Relaxed structures: P63mc PbI2(0001) [4H polytype] on R-3m RbSmS2(0001)

3 cells of PbI2(0001) on 4 of RbSmS2(0001), with [01-10] along [1-210]; the film is strained by +4.6% and +4.6% in the plane and −5.2% along its normal. The learned potential PET-MAD placed the film on the substrate, for up to three pairs of terminations. DFT then relaxed up to 6 Å on each side of the interface, with the rest of the substrate held and the rest of the film rigid, and the same atoms of each slab alone.

The interface (24 I, 12 Pb, 12 Rb, 24 S and 12 Sm atoms), relaxed in r2SCAN+rVV10:
84
Lattice="-8.2766 0 0 4.1383 -7.1677 0 0 0 64" pbc="T T F"
Rb -2.1 -3.603 7.726
Rb -4.17 -0.019 7.726
S -0.018 -4.787 9.745
S -2.087 -1.204 9.745
S -4.13 -4.772 9.782
S -6.199 -1.188 9.782
Sm -2.095 -5.986 11.22
Sm 2.082 -5.967 11.166
Sm -4.164 -2.402 11.22
Sm 0.013 -2.383 11.166
S 0.014 -7.157 12.642
S -2.055 -3.574 12.642
S 2.05 -3.592 12.639
S -0.019 -0.009 12.639
Rb -4.138 -4.779 14.936
Rb 0 -4.779 14.936
Rb -6.207 -1.195 14.936
Rb -2.069 -1.195 14.936
S -2.069 -5.973 17.246
S 2.069 -5.973 17.246
S -4.138 -2.389 17.246
S 0 -2.389 17.246
Sm -2.069 -3.584 18.752
Sm 2.069 -3.584 18.752
Sm -4.138 0 18.752
Sm 0 0 18.752
S -4.138 -4.779 20.258
S 0 -4.779 20.258
S -6.207 -1.195 20.258
S -2.069 -1.195 20.258
Rb -2.069 -5.973 22.568
Rb 2.069 -5.973 22.568
Rb -4.138 -2.389 22.568
Rb 0 -2.389 22.568
S -4.119 -7.16 24.844
S -2.081 -3.599 24.839
S -4.156 -0.008 24.84
S -6.191 -3.576 24.852
Sm 0.016 -4.771 26.34
Sm -2.053 -1.188 26.32
Sm -4.155 -4.795 26.387
Sm -6.229 -1.204 26.389
S 2.058 -5.99 27.818
S -4.128 -2.387 27.834
S -0.02 -2.395 27.822
S -2.051 -5.963 27.868
Rb -2.077 -3.527 29.891
Rb -4.087 -0.038 29.875
I -5.108 -2.934 32.644
I -1.106 -0.611 32.639
I -1.008 -5.413 32.832
Pb 0.389 -2.925 34.444
Pb -3.846 -5.37 34.451
Pb -3.741 -0.659 34.56
I 1.739 -5.31 36.2
I -2.349 -3.052 36.201
I -6.585 -0.565 36.206
I -1.016 -5.367 39.398
I -5.154 -2.978 39.398
I -1.016 -0.589 39.398
Pb 1.741 -5.367 41.157
Pb -2.397 -2.978 41.157
Pb -6.536 -0.589 41.157
I -3.775 -5.368 42.913
I 0.363 -2.978 42.913
I -3.775 -0.589 42.913
I -1.016 -5.368 46.095
I -5.154 -2.979 46.095
I -1.016 -0.59 46.095
Pb -3.776 -5.367 47.857
Pb 0.362 -2.978 47.857
Pb -3.776 -0.589 47.857
I 1.742 -5.369 49.61
I -2.396 -2.98 49.61
I -6.535 -0.591 49.61
I -1.012 -5.371 52.839
I -5.151 -2.982 52.839
I -1.012 -0.593 52.839
Pb 1.747 -5.372 54.593
Pb -2.392 -2.983 54.593
Pb -6.53 -0.594 54.593
I -3.771 -5.372 56.359
I 0.367 -2.983 56.359
I -3.771 -0.594 56.359

The strained slab of P63mc PbI2(0001) [4H polytype] alone (24 I and 12 Pb atoms), relaxed in r2SCAN+rVV10:
36
Lattice="-8.2766 0 0 4.1383 -7.1677 0 0 0 38.4" pbc="T T F"
I -1.016 -5.383 7.343
I -5.155 -2.994 7.348
I -1.016 -0.607 7.346
Pb -3.771 -5.384 9.111
Pb 0.365 -2.997 9.111
Pb -3.774 -0.604 9.111
I 1.744 -5.381 10.866
I -2.396 -2.993 10.865
I -6.533 -0.605 10.864
I -1.018 -5.382 14.096
I -5.156 -2.993 14.096
I -1.018 -0.604 14.096
Pb 1.739 -5.382 15.854
Pb -2.399 -2.993 15.854
Pb -6.537 -0.604 15.854
I -3.777 -5.383 17.611
I 0.362 -2.993 17.611
I -3.777 -0.604 17.611
I -1.017 -5.383 20.793
I -5.156 -2.994 20.793
I -1.017 -0.605 20.793
Pb -3.778 -5.382 22.554
Pb 0.36 -2.993 22.554
Pb -3.778 -0.604 22.554
I 1.74 -5.384 24.308
I -2.398 -2.995 24.308
I -6.536 -0.605 24.308
I -1.014 -5.386 27.537
I -5.152 -2.997 27.537
I -1.014 -0.608 27.537
Pb 1.745 -5.387 29.29
Pb -2.393 -2.998 29.29
Pb -6.532 -0.609 29.29
I -3.773 -5.387 31.057
I 0.366 -2.998 31.057
I -3.773 -0.609 31.057
